Relaxed crystal structures

CuSeO3 (Pnma), relaxed in r2SCAN+U:
{"group": "Pnma", "cell": {"a": 6.04, "b": 7.286, "c": 5.327}, "sites": [["Cu", "4a", 0, 0, 0], ["Se", "4c", 0.0435, 0.25, 0.4954], ["O", "4c", 0.069, 0.25, 0.1677], ["O", "8d", 0.204, 0.0699, 0.5896]]}

Cu3VO4 (Cm), relaxed in r2SCAN+U:
{"group": "Cm", "cell": {"a": 6.602, "b": 6.247, "c": 5.326, "beta": 122.96}, "sites": [["Cu", "2a", 0, 0, 0], ["Cu", "4b", 0.0064, 0.2159, 0.5593], ["V", "2a", 0.5519, 0, 0.0733], ["O", "2a", 0.2393, 0, 0.8661], ["O", "2a", 0.6463, 0, 0.8249], ["O", "4b", 0.1506, 0.2694, 0.2926]]}

K2Cu2(SeO3)3 (C2/m), relaxed in r2SCAN+U:
{"group": "C2/m", "cell": {"a": 9.896, "b": 5.328, "c": 17.543, "beta": 91.36}, "sites": [["K", "4i", 0.1642, 0, 0.4585], ["K", "4i", 0.166, 0, 0.0336], ["Cu", "4i", 0.1497, 0, 0.833], ["Cu", "4i", 0.1616, 0, 0.6599], ["Se", "4i", 0.1995, 0, 0.229], ["Se", "4i", 0.487, 0, 0.8612], ["Se", "4i", 0.4984, 0, 0.3634], ["O", "4i", 0.0949, 0, 0.2995], ["O", "4i", 0.3437, 0, 0.911], ["O", "4i", 0.3506, 0, 0.5907], ["O", "8j", 0.0748, 0.2531, 0.9017], ["O", "8j", 0.0862, 0.2569, 0.5934], ["O", "8j", 0.1961, 0.241, 0.7517]]}

K2Cu2(SeO3)3 (P21/c), relaxed in r2SCAN+U:
{"group": "P2_1/a", "cell": {"a": 9.347, "b": 5.612, "c": 17.509, "beta": 88.23}, "sites": [["K", "4e", 0.3301, 0.0028, 0.5425], ["K", "4e", 0.3341, 0.0001, 0.9673], ["Cu", "4e", 0.1773, 0.5126, 0.8321], ["Cu", "4e", 0.1655, 0.5114, 0.6579], ["Se", "4e", 0.3482, 0.9811, 0.7738], ["Se", "4e", 1.0086, 0.0233, 0.8597], ["Se", "4e", 0.9941, 0.0176, 0.6375], ["O", "4e", 0.2807, 0.1412, 0.7051], ["O", "4e", 0.5328, 0.9766, 0.7505], ["O", "4e", 0.2917, 0.6949, 0.7542], ["O", "4e", 0.8387, 0.0235, 0.9005], ["O", "4e", 0.0766, 0.2778, 0.9001], ["O", "4e", 0.0865, 0.8049, 0.9096], ["O", "4e", 0.8318, -0.006, 0.5923], ["O", "4e", 0.0678, 0.2575, 0.5917], ["O", "4e", 0.0807, 0.7859, 0.5946]]}

K2Cu2(SeO3)3 (P21/c), relaxed in r2SCAN+U:
{"group": "P2_1/c", "cell": {"a": 5.609, "b": 17.616, "c": 10.647, "beta": 118.4}, "sites": [["K", "4e", 0.6673, 0.5409, 0.6655], ["K", "4e", 0.6706, 0.9658, 0.6685], ["Cu", "4e", 0.3167, 0.8359, 0.8307], ["Cu", "4e", 0.3031, 0.6631, 0.8243], ["Se", "4e", 0.6009, 0.7683, 0.6498], ["Se", "4e", 0.9918, 0.8617, 0.9993], ["Se", "4e", 0.9863, 0.6365, 0.9954], ["O", "4e", 0.7993, 0.6937, 0.6983], ["O", "4e", 0.3916, 0.7516, 0.7271], ["O", "4e", 0.39, 0.7526, 0.4673], ["O", "4e", 0.6943, 0.9084, 0.9212], ["O", "4e", 0.6936, 0.5881, 0.9245], ["O", "4e", 0.1577, 0.9024, 0.9151], ["O", "4e", 0.156, 0.9026, 0.6644], ["O", "4e", 0.171, 0.5941, 0.9236], ["O", "4e", 0.1688, 0.5942, 0.6621]]}

K2Cu3(SeO3)4 (P-1), relaxed in r2SCAN:
{"group": "P-1", "cell": {"a": 7.726, "b": 7.602, "c": 7.664, "alpha": 101, "beta": 68.52, "gamma": 126.33}, "sites": [["Cu", "1d", 0.5, 0, 0], ["Cu", "1c", 0, 0.5, 0], ["Cu", "1e", 0.5, 0.5, 0], ["K", "2i", 0.9181, 0.0109, 0.2774], ["Se", "2i", 0.545, 0.3342, 0.3167], ["Se", "2i", 0.2559, 0.6616, 0.2985], ["O", "2i", 0.3674, 0.3194, 0.2231], ["O", "2i", 0.0961, 0.4484, 0.1765], ["O", "2i", 0.6924, 0.2494, 0.1242], ["O", "2i", 0.5251, 0.7454, 0.157], ["O", "2i", 0.7534, 0.5954, 0.3077], ["O", "2i", 0.26, 0.873, 0.2492]]}

K2Cu3(SeO3)4 (P-1), relaxed in r2SCAN+U:
{"group": "P-1", "cell": {"a": 7.639, "b": 7.6, "c": 7.787, "alpha": 109.08, "beta": 79.39, "gamma": 126.12}, "sites": [["Cu", "1d", 0.5, 0, 0], ["Cu", "1c", 0, 0.5, 0], ["Cu", "1e", 0.5, 0.5, 0], ["K", "2i", 0.0357, 0.0881, 0.2768], ["Se", "2i", 0.6581, 0.4356, 0.3204], ["Se", "2i", 0.3706, 0.7686, 0.2825], ["O", "2i", 0.4609, 0.4147, 0.2239], ["O", "2i", 0.1712, 0.5054, 0.1595], ["O", "2i", 0.7413, 0.3009, 0.1279], ["O", "2i", 0.5913, 0.8086, 0.1509], ["O", "2i", 0.8718, 0.7017, 0.3537], ["O", "2i", 0.3403, 0.9485, 0.2275]]}

K2Cu3(SeO3)4 (P-1), relaxed in r2SCAN+U:
{"group": "P-1", "cell": {"a": 5.447, "b": 7.185, "c": 8.386, "alpha": 96, "beta": 108.46, "gamma": 92.64}, "sites": [["K", "2i", 0.1503, 0.5844, 0.2931], ["Cu", "1a", 0, 0, 0], ["Cu", "2i", 0.397, 0.7374, 0.778], ["Se", "2i", 0.1989, 0.1351, 0.4176], ["Se", "2i", 0.4271, 0.19, 0.8721], ["O", "2i", 0.0509, 0.7243, 0.6114], ["O", "2i", 0.1158, 0.9709, 0.2428], ["O", "2i", 0.2721, 0.7598, 0.9732], ["O", "2i", 0.2714, 0.2142, 0.0284], ["O", "2i", 0.3742, 0.3799, 0.7746], ["O", "2i", 0.4408, 0.2796, 0.3963]]}

Na2Cu3(SeO3)4 (P-1), relaxed in r2SCAN+U:
{"group": "P-1", "cell": {"a": 7.884, "b": 7.494, "c": 7.664, "alpha": 108.94, "beta": 79.52, "gamma": 128.03}, "sites": [["Cu", "1d", 0.5, 0, 0], ["Cu", "1c", 0, 0.5, 0], ["Cu", "1e", 0.5, 0.5, 0], ["Na", "2i", 0.112, 0.0783, 0.3026], ["Se", "2i", 0.6528, 0.4455, 0.3288], ["Se", "2i", 0.3582, 0.7589, 0.2859], ["O", "2i", 0.4511, 0.4095, 0.2306], ["O", "2i", 0.1494, 0.4876, 0.167], ["O", "2i", 0.7364, 0.32, 0.133], ["O", "2i", 0.5712, 0.8053, 0.1479], ["O", "2i", 0.857, 0.7302, 0.3729], ["O", "2i", 0.3296, 0.9417, 0.227]]}

K2Cu3(SeO3)4 (C2/m), relaxed in r2SCAN+U:
{"group": "C2/m", "cell": {"a": 9.969, "b": 5.31, "c": 11.486, "beta": 102.13}, "sites": [["Cu", "2a", 0, 0, 0], ["Cu", "4i", 0.1016, 0, 0.2558], ["K", "4i", 0.8195, 0, 0.4316], ["Se", "4i", 0.6809, 0, 0.0648], ["Se", "4i", 0.4472, 0, 0.287], ["O", "4i", 0.8327, 0, 0.155], ["O", "4i", 0.3151, 0, 0.3576], ["O", "8j", 0.0982, 0.2436, 0.1147], ["O", "8j", 0.0473, 0.2559, 0.3567]]}

K2Cu3(SeO3)4 (P-1), relaxed in r2SCAN+U:
{"group": "P-1", "cell": {"a": 5.564, "b": 10.588, "c": 12.077, "alpha": 89.62, "beta": 103.29, "gamma": 61.87}, "sites": [["Cu", "1a", 0, 0, 0], ["Cu", "1c", 0, 0.5, 0], ["Cu", "2i", 0.1491, 0.9667, 0.2555], ["Cu", "2i", 0.1643, 0.4601, 0.2532], ["K", "2i", 0.6292, 0.092, 0.4364], ["K", "2i", 0.6343, 0.5929, 0.448], ["Se", "2i", 0.3339, 0.1705, 0.0906], ["Se", "2i", 0.3905, 0.6583, 0.1401], ["Se", "2i", 0.856, 0.7896, 0.2924], ["Se", "2i", 0.8553, 0.2864, 0.2901], ["O", "2i", 0.609, 0.1006, 0.2026], ["O", "2i", 0.4985, 0.6445, 0.0238], ["O", "2i", 0.6075, 0.8453, 0.3648], ["O", "2i", 0.6037, 0.3509, 0.3619], ["O", "2i", 0.1435, 0.0856, 0.1196], ["O", "2i", 0.1636, 0.5836, 0.1231], ["O", "2i", 0.1453, 0.8446, 0.1265], ["O", "2i", 0.1326, 0.3452, 0.1221], ["O", "2i", 0.08, 0.1129, 0.3582], ["O", "2i", 0.0699, 0.6109, 0.3524], ["O", "2i", 0.0773, 0.8533, 0.3591], ["O", "2i", 0.056, 0.3642, 0.3524]]}
